Relaxed structures: amorphous Al58Mg23La14Nb5 oxide

A learned potential made each cell by melting and quenching, and DFT then relaxed it at 0 K.

A cell of the glass, with its volume free (Al24La6Mg9Nb2O59), relaxed in r2SCAN+rVV10:
100
Lattice="10.7434 0 0 0 10.7434 0 0 0 10.7434" pbc="T T T"
O 3.915 5.286 0.115
Al 3.349 7.309 0.242
O 8.025 2.06 0.372
O 7.146 5.614 0.365
O 3.622 9.206 0.376
Al 5.475 9.108 0.675
Nb 10.31 1.249 0.8
O 0.388 8.909 0.768
Al 5.477 5.683 0.857
La 1.553 4.81 1.122
O 10.453 3.037 1.221
O 5.082 7.37 1.233
Mg 2.025 10.067 1.225
Al 7.185 0.603 1.345
O 8.908 0.101 1.646
O 3.225 1.157 1.587
Mg 10.051 7.481 1.612
La 8.302 4.05 1.797
O 2.604 6.917 1.908
O 6.127 9.949 2.107
O 10.366 5.618 2.198
O 0.584 0.598 2.256
La 4.563 2.828 2.472
O 5.522 4.968 2.459
O 6.646 1.744 2.638
O 2.386 3.986 3.114
Mg 4.976 6.736 3.174
O 2.052 9.477 3.213
Mg 2.302 0.694 3.38
Al 2.284 7.779 3.393
O 9.442 7.787 3.479
O 8.073 5.574 3.71
O 6.413 7.863 3.824
Al 6.28 9.611 3.794
Al 10.301 6.108 3.908
La 10.097 10.171 3.876
O 8.458 2.913 3.998
Al 7.41 1.536 4.253
O 1.098 6.827 4.275
Al 7.93 7.227 4.267
O 7.739 10.493 4.268
O 3.532 1.905 4.484
O 0.969 1.759 4.561
Al 2.142 3.073 4.595
O 3.64 7.345 4.556
Al 8.339 4.341 4.95
O 5.04 9.843 4.993
O 9.969 5.026 5.287
Mg 2.312 5.978 5.541
O 6.489 1.558 5.734
Al 4.337 8.459 5.812
O 9.458 0.871 5.97
O 2.271 4.066 6.028
O 8.202 7.428 5.951
O 0.864 10.087 5.971
Al 0.419 1.101 6.079
O 7.302 4.484 6.323
La 4.399 1.046 6.48
Mg 7.763 0.339 6.708
O 5.302 7.288 6.792
O 2.107 7.246 7
Al 1.696 8.984 7.024
O 3.427 9.468 6.978
Al 7.016 7.793 7.157
O 1.363 1.912 7.332
La 9.348 5.5 7.555
O 6.912 9.472 7.621
Al 1.91 3.616 7.797
Al 6.542 3.955 7.816
O 5.168 2.829 8.043
O 3.168 5.218 8.199
Al 4.546 6.4 8.175
O 10.719 7.307 8.244
O 0.67 4.762 8.308
O 7.632 6.8 8.441
Al 1.6 6.298 8.479
O 7.427 0.958 8.6
O 8.068 3.676 8.706
O 1.351 9.537 8.714
Mg 0.97 0.778 8.839
O 5.594 5.128 8.784
Mg 3.469 9.47 9.098
O 3.802 0.638 9.158
O 4.109 7.61 9.306
Al 7.362 9.945 9.313
Al 8.451 2.136 9.385
O 9.164 9.606 9.395
Mg 5.597 1.482 9.48
O 10.064 1.518 9.543
O 2.552 3.101 9.486
Al 4.177 4.029 9.452
Nb 10.596 8.493 9.722
O 1.692 6.87 10.166
Al 7.679 6.978 10.155
O 6.837 8.491 10.348
Al 3.112 1.613 10.537
O 6.264 0.018 10.605
O 9.377 7.13 10.597
O 1.417 0.81 10.67
O 4.697 2.742 10.726

A cell of the glass, with its volume free (Al24La6Mg10Nb2O60), relaxed in r2SCAN+rVV10:
102
Lattice="10.6106 0 0 0 10.6106 0 0 0 10.6106" pbc="T T T"
Mg 2.008 2.025 0.016
O 0.114 2.966 0.328
La 7.364 9.328 0.452
O 2.277 0.07 0.603
Al 9.073 1.769 0.664
O 10.178 0.318 0.87
O 5.051 7.451 0.979
Al 3.299 7.609 1.109
O 0.371 8.042 1.063
O 7.65 0.719 1.167
Al 5.819 5.917 1.236
O 4.704 1.751 1.319
O 8.209 3.161 1.515
Nb 0.838 9.736 1.475
O 2.539 6.165 1.564
Al 3.838 3.305 1.7
Al 8.655 4.912 1.7
O 7.509 6.328 1.713
O 10.413 5.204 1.905
Mg 4.045 10.479 1.9
O 2.127 2.584 1.977
O 5.206 4.49 2.031
Mg 6.551 1.968 2.121
Al 0.624 3.583 2.129
O 2.828 8.874 2.26
Al 1.187 6.14 2.629
O 7.555 8.857 2.814
O 10.232 2.476 3.116
O 5.679 0.301 3.269
Al 7.61 7.161 3.291
O 1.588 4.564 3.426
O 0.742 10.038 3.361
Mg 1.271 1.411 3.609
O 8.246 4.73 3.587
O 3.069 0.41 3.727
O 4.103 2.96 3.749
Al 8.664 2.993 3.842
Mg 6.101 4.51 3.829
O 6.895 2.568 3.988
O 6.075 6.648 4.007
Al 2.438 9.316 3.986
Al 7.097 10.096 3.982
O 1.228 7.175 4.12
Al 4.518 1.262 4.232
Al 2.692 3.734 4.466
O 8.801 7.157 4.544
O 8.542 0.273 4.63
O 3.768 8.439 4.786
Al 5.377 7.849 5.056
O 1.705 2.507 5.273
La 10.08 8.865 5.281
O 6.398 9.234 5.394
O 3.107 5.094 5.503
Al 1.602 6.118 5.525
O 9.041 2.881 5.639
O 1.819 9.57 5.724
O 5.903 4.507 5.81
Mg 6.32 2.622 5.917
O 0.301 4.976 5.887
O 4.805 1.25 5.971
La 8.46 5.548 6.144
Al 8.826 0.977 6.236
Al 4.547 5.345 6.515
Al 3.062 8.426 6.465
O 4.829 7.102 6.573
Nb 0.235 3.243 6.761
O 10.502 1.286 6.933
O 1.973 7.133 6.924
La 2.469 0.889 7.027
Mg 5.938 10.377 7.014
O 7.299 1.402 7.089
O 8.934 9.95 7.107
O 9.611 7.454 7.158
O 3.809 9.428 7.755
O 1.699 3.077 7.949
Al 8.277 8.455 8.017
O 9.791 3.968 8.129
O 4.201 5.031 8.179
O 7.457 6.744 8.241
O 7.185 3.951 8.293
O 6.656 9.195 8.45
Al 7.494 2.251 8.637
Mg 9.975 0.041 8.745
O 1.266 9.997 8.791
La 5.09 7.544 8.944
Mg 2.578 4.502 9.058
La 0.582 7.579 9.074
O 3.335 1.094 9.24
Al 7.555 5.345 9.278
O 5.963 2.048 9.435
Mg 5.212 3.881 9.39
O 8.855 1.582 9.484
O 9.148 8.88 9.534
O 0.999 5.398 9.56
Al 2.937 9.91 9.583
Al 10.304 4.308 9.822
O 2.894 8.147 10.051
O 6.062 5.457 10.183
Al 4.788 1.145 10.253
O 8.862 5.126 10.406
O 3.492 3.552 10.513
O 4.827 10.026 10.594

A cell of the glass, with its volume free (Al24La6Mg9Nb2O59), relaxed in r2SCAN+rVV10:
100
Lattice="10.8529 0 0 0 10.8529 0 0 0 10.8529" pbc="T T T"
O 1.072 5.705 0.037
O 7.244 4.218 0.092
O 8.933 7.923 0.154
O 10.363 10.402 0.217
Mg 4.104 0.793 0.324
La 5.234 5.281 0.415
Al 8.741 3.26 0.46
Al 9 0.547 0.639
O 2.213 0.55 0.683
O 2.338 8.321 0.658
O 1.548 3.398 0.786
O 7.786 10.142 1.107
O 5.021 10.178 1.207
La 0.215 7.554 1.365
Al 1.805 5.032 1.529
O 7.151 6.655 1.546
O 9.475 1.962 1.61
Al 2.204 2.016 1.678
O 9.111 4.632 1.713
O 3.991 2.157 1.802
Al 7.992 8.275 1.775
O 3.467 5.394 1.941
Al 6.393 10.422 2.22
Al 7.566 5.12 2.436
O 6.083 4.146 2.575
O 0.76 5.753 2.73
La 3.324 9.028 2.701
Al 5.36 2.531 2.889
O 9.324 8.319 2.927
O 6.472 1.114 2.965
O 1.03 9.084 2.989
O 1.239 1.74 3.098
Al 10.34 1.818 3.194
O 6.852 9.014 3.155
Mg 10.105 4.931 3.636
O 9.643 0.264 3.714
Al 10.408 9.521 3.759
O 8.236 5.622 3.968
Mg 7.771 0.535 4.419
O 4.604 2.751 4.434
O 9.899 3.055 4.378
La 4.102 5.325 4.395
O 3.17 10.333 4.521
O 3.839 7.691 4.583
Mg 8.12 8.26 4.613
O 2.059 3.987 4.699
La 2.758 1.601 5.259
O 7.511 2.066 5.438
O 10.039 8.939 5.371
Al 7.589 5.448 5.586
O 5.965 4.873 5.662
Al 3.466 9.014 5.695
O 0.156 5.793 5.758
Mg 5.897 2.931 5.939
Al 8.959 2.866 5.902
O 7.786 9.984 5.889
O 7.806 7.086 6.092
Nb 1.302 4.454 6.295
Mg 0.261 7.635 6.344
O 8.659 4.45 6.541
O 0.765 2.623 6.599
O 1.955 8.664 6.604
O 4.75 9.79 6.621
O 3.012 5.276 6.664
Al 9.367 9.817 6.901
Al 6.429 9.763 6.99
O 4.522 2.18 7.108
O 0.031 10.805 7.093
O 2.673 0.441 7.429
O 9.198 2.075 7.552
Al 1.539 10.027 7.606
Al 0.021 1.6 7.821
Al 8.118 7.298 7.783
O 9.708 8.204 7.809
Al 4.355 0.528 8.054
O 6.803 8.431 8.073
O 6.281 0.258 8.161
O 6.846 2.888 8.31
Al 3.021 5.266 8.417
Mg 8.343 4.17 8.49
O 1.469 4.41 8.514
O 8.692 10.478 8.539
Al 7.809 1.313 8.562
Al 5.121 2.943 8.626
O 2.811 6.949 8.8
O 8.037 6.035 8.91
O 4.391 4.474 9.145
O 1.289 9.588 9.312
O 4.097 9.935 9.328
O 0.611 1.643 9.438
O 4.543 1.612 9.573
Mg 9.83 9.16 9.585
Nb 3.232 8.335 9.907
O 9.778 3.969 10.005
La 6.39 9.451 10.018
Al 0.687 4.099 10.112
O 8.184 1.602 10.34
Al 0.987 0.211 10.361
O 4.862 7.643 10.531
Mg 8.455 5.912 10.775

A cell of the glass, with its volume free (Al23La5Mg10Nb2O57), relaxed in r2SCAN+rVV10:
97
Lattice="10.4603 0 0 0 10.4603 0 0 0 10.4603" pbc="T T T"
Al 0.864 1.269 0.068
O 9.362 5.011 0.21
O 9.864 2.218 0.344
Mg 9.545 7.052 0.396
O 5.378 9.119 0.508
La 3.816 1.366 0.698
O 7.57 7.549 0.692
La 2.662 8.011 0.856
Al 7.081 9.234 0.937
O 0.198 10.125 0.881
O 4.279 6.441 0.985
La 1.26 4.163 1.149
Al 6.791 2.944 1.297
O 0.829 6.701 1.475
O 6.251 4.576 1.612
O 1.627 1.628 1.655
O 5.744 1.645 1.704
Mg 8.999 0.923 1.759
O 3.517 3.701 1.835
Al 4.616 5.083 2.005
O 2.934 10.024 2.214
O 8.057 2.554 2.423
Al 1.126 0.095 2.504
La 8.293 5.494 2.496
O 9.351 7.904 2.535
O 7.523 10.004 2.497
O 10.26 4.096 2.92
Al 0.417 7.291 3.27
O 10.223 0.797 3.387
Mg 6.371 1.004 3.444
Al 8.273 8.795 3.568
O 1.203 8.938 3.615
Mg 3.682 3.42 3.816
O 4.355 5.29 3.767
O 1.66 6.079 3.908
Al 3.264 9.676 3.912
Mg 9.392 2.499 3.99
O 7.016 7.62 4.06
O 3.779 7.935 4.067
O 5.098 10.015 4.286
Al 0.522 4.752 4.414
O 9.736 6.258 4.44
O 7.328 4.652 4.459
O 5.242 2.48 4.606
O 1.927 3.475 4.595
Al 3.23 6.332 4.61
Al 5.467 8.275 4.583
O 2.58 0.621 4.794
O 8.808 9.554 5.042
O 7.705 1.669 5.075
Mg 0.301 9.918 5.178
Mg 7.95 6.284 5.514
Al 1.781 2.031 5.577
Nb 6.631 3.373 5.594
O 10.043 3.79 5.584
Al 7.997 0.206 6.106
O 0.33 1.244 6.16
O 5.371 7.467 6.168
O 2.937 6.368 6.378
La 4.592 0.823 6.554
O 5.287 4.362 6.642
O 6.557 9.848 6.69
O 0.484 8.785 6.82
O 2.752 2.331 7.032
O 7.835 4.66 6.984
Al 9.571 4.456 7.101
O 8.118 7.524 7.096
O 3.505 9.364 7.067
Al 3.885 7.655 7.306
Al 6.542 8.206 7.279
O 6.622 2.351 7.354
O 0.005 6.015 7.43
Al 9.804 7.712 7.549
O 8.64 0.568 7.706
Al 10.122 1.467 7.729
Al 1.791 6.096 7.76
Mg 1.828 9.368 8.152
O 9.763 3.145 8.303
Nb 6.023 4.051 8.384
Al 2.798 3.234 8.524
O 2.536 7.446 8.619
O 5.302 8.05 8.588
O 1.992 4.719 8.735
Mg 7.141 1.095 8.913
O 0.42 0.405 8.957
O 5.262 0.619 8.961
O 4.466 3.374 9.158
O 6.362 5.622 9.15
O 9.897 8.178 9.289
Al 4.669 9.532 9.388
O 2.041 2.332 9.786
O 2.967 9.81 9.806
Al 9.687 9.811 9.827
Al 9.041 3.471 9.93
O 7.307 2.956 9.957
O 8.073 10.328 10.346
Mg 5.848 6.996 10.387

A cell of the glass, with its volume free (Al24La6Mg9Nb2O59), relaxed in r2SCAN+rVV10:
100
Lattice="10.6569 0 0 0 10.6569 0 0 0 10.6569" pbc="T T T"
O 8.593 9.256 0.043
La 5.107 0.895 0.263
O 5.995 4.963 0.33
Al 6.164 6.727 0.396
O 7.031 2.422 0.51
O 10.241 6.424 0.67
Al 3.049 6.75 0.815
O 0.029 0.666 0.92
La 1.45 9.579 0.984
O 2.88 5.016 1.139
Mg 9.401 4.77 1.311
O 4.7 7.104 1.328
O 4.23 2.646 1.632
O 9.428 2.748 1.626
O 6.357 9.687 1.637
O 7.34 7.141 1.737
Mg 4.721 4.508 1.774
Nb 8.095 9.077 1.821
O 1.979 7.443 2.018
O 3.379 0.109 2.115
Al 7.685 2.849 2.084
O 10.117 8.521 2.191
Al 0.268 6.865 2.303
O 7.793 4.553 2.393
O 8.616 0.231 2.585
O 1.571 2.397 2.572
Nb 10.581 1.392 2.715
Mg 1.744 4.383 2.669
Al 3.256 1.77 2.775
O 10.653 5.144 2.795
Al 6.97 5.937 3.12
La 4.509 8.884 3.088
O 7.023 2.181 3.533
O 0.743 10.414 3.514
O 5.449 5.002 3.598
Al 7.501 0.528 3.975
O 8.403 8.816 3.967
Al 10.299 8.936 3.99
O 0.519 7.362 4.126
O 5.893 10.481 4.118
O 5.997 7.349 4.238
O 9.897 2.105 4.268
O 3.597 2.377 4.394
O 8.14 6.133 4.43
O 2.12 4.901 4.547
Mg 5.767 3.097 4.753
La 9.402 4.288 4.879
Al 7.563 7.657 5.03
Al 4.948 5.964 5.131
Al 1.77 6.574 5.1
O 3.493 7.142 5.099
O 3.622 9.835 5.358
Al 3.001 3.663 5.481
Mg 1.655 10.317 5.505
O 8.158 0.34 5.593
Al 5.186 0.084 5.714
O 10.543 9.431 5.724
O 4.579 4.351 5.958
O 7.437 3.611 6.133
O 5.653 1.643 6.308
Al 4.319 8.325 6.35
Al 8.982 9.731 6.423
O 8.514 7.971 6.478
O 1.035 6.817 6.68
O 5.45 6.813 6.674
O 5.779 9.365 6.662
Mg 7.768 1.77 6.788
O 2.036 3.419 6.902
O 9.337 5.348 7.047
Al 9.949 6.955 7.032
O 1.365 0.754 7.053
O 9.669 2.685 7.304
Al 0.728 2.397 7.365
Mg 5.593 3.261 7.412
O 3.27 8.459 7.728
Al 8.331 4.103 7.827
O 8.538 9.984 8.137
Al 5.54 6.14 8.303
Mg 2.286 6.823 8.334
O 6.637 4.769 8.384
Mg 6.672 9.034 8.392
O 7.496 2.55 8.628
Al 1.497 0.415 8.769
O 3.913 5.696 8.761
O 9.846 7.396 8.76
O 0.979 2.1 9.155
O 4.918 2.835 9.312
O 1.211 5.473 9.254
Al 9.552 9.052 9.257
Al 3.708 9.16 9.256
O 6.332 7.301 9.397
O 0.392 9.874 9.351
O 5.304 9.778 9.513
La 2.778 3.847 9.586
O 2.893 0.03 9.726
O 9.148 4.442 9.722
Al 10.25 5.881 9.681
Al 6.463 3.62 9.867
La 9.342 1.888 9.992
O 2.788 7.956 10.201

A cell of the glass, with its volume free (Al24La6Mg10Nb2O60), relaxed in r2SCAN+rVV10:
102
Lattice="10.8604 0 0 0 10.8604 0 0 0 10.8604" pbc="T T T"
O 7.96 8.866 0.041
Al 2.835 6.065 0.144
Mg 4.18 3.032 0.219
Mg 1.123 3.81 0.166
Al 2.285 0.56 0.577
O 6.213 2.601 0.592
Al 5.935 6.888 0.617
O 10.106 3.547 0.774
O 1.416 5.58 1.026
O 4.288 6.334 1.064
Al 0.195 9.433 1.351
O 9.488 6.428 1.492
O 6.301 10.316 1.58
O 9.603 10.297 1.848
O 1.411 10.581 1.93
O 3.654 0.951 2.041
La 10.475 1.572 2.024
O 3.754 9.04 2.044
Mg 9.144 4.576 2.124
Al 0.276 6.418 2.101
Al 6.046 3.158 2.223
O 4.329 3.516 2.213
Al 4.759 10.44 2.341
O 6.136 7.343 2.357
O 7.109 4.582 2.545
Al 4.342 7.46 2.466
O 0.508 8.114 2.521
La 8.098 8.771 2.618
O 1.508 2.923 2.782
Al 3.184 2.431 2.987
O 9.187 2.942 3.268
O 0.057 5.37 3.564
O 6.422 2.189 3.661
O 3.256 7.117 3.737
La 2.059 9.305 3.918
Al 1.05 4.013 4.129
O 8.394 6.743 4.117
O 5.083 10.284 4.068
Nb 7.077 5.477 4.217
Al 7.977 2.526 4.407
O 3.394 2.01 4.725
O 7.93 9.902 4.68
Mg 5.139 1.291 4.797
O 2.567 4.539 4.833
O 5.333 5.619 4.76
Al 3.599 5.909 4.939
Mg 10.329 6.506 5.178
O 7.792 4.106 5.295
Al 6.264 9.891 5.334
O 0.739 2.905 5.514
O 1.154 7.603 5.538
O 0.018 10.439 5.46
O 8.621 1.452 5.603
Al 9.146 10.626 5.792
Al 2.436 2.725 6.074
O 6.283 8.385 6.188
O 2.566 9.826 6.245
O 5.787 0.396 6.365
O 3.668 6.832 6.435
O 9.115 7.219 6.565
O 10.669 5.159 6.736
Al 1.013 10.732 6.94
La 9.717 2.941 7.009
Nb 2.256 8.014 6.976
Al 7.845 8.287 7.056
O 2.234 1.302 7.326
O 8.599 9.855 7.319
O 3.025 3.831 7.361
Mg 5.242 7.33 7.529
O 10.646 0.895 7.849
Al 9.6 6.082 7.781
Mg 1.395 4.848 7.911
La 4.296 0.225 8.04
O 0.989 9.224 8.161
O 5.436 5.391 8.287
O 1.655 6.739 8.272
O 3.933 8.663 8.333
O 7.157 7.384 8.385
O 8.466 4.846 8.455
Al 4.252 4.142 8.563
Al 7.011 5.739 8.942
Mg 1.185 1.765 9.109
O 5.068 2.626 9.106
O 0.36 3.584 9.073
O 10.188 6.78 9.244
O 8.282 2.114 9.404
Al 0.764 7.871 9.43
La 9.407 10.61 9.501
O 6.33 0.165 9.66
Al 6.591 1.92 9.875
Mg 9.335 3.686 9.909
O 3.284 4.678 10
Al 3.66 8.79 10.099
O 3.282 10.478 10.313
O 2.353 7.687 10.465
O 0.471 0.651 10.621
O 5.315 8.357 10.611
O 7.137 5.949 10.677
Mg 8.974 7.235 10.677
O 10.71 8.753 10.667
O 2.399 2.251 10.832
Al 6.458 9.72 10.815
